Relaxed crystal structures

Nb2V (I4/mmm), relaxed in r2SCAN:
{"group": "I4/mmm", "cell": {"a": 3.229, "c": 9.642}, "sites": [["Nb", "4e", 0, 0, 0.3376], ["V", "2a", 0, 0, 0]]}
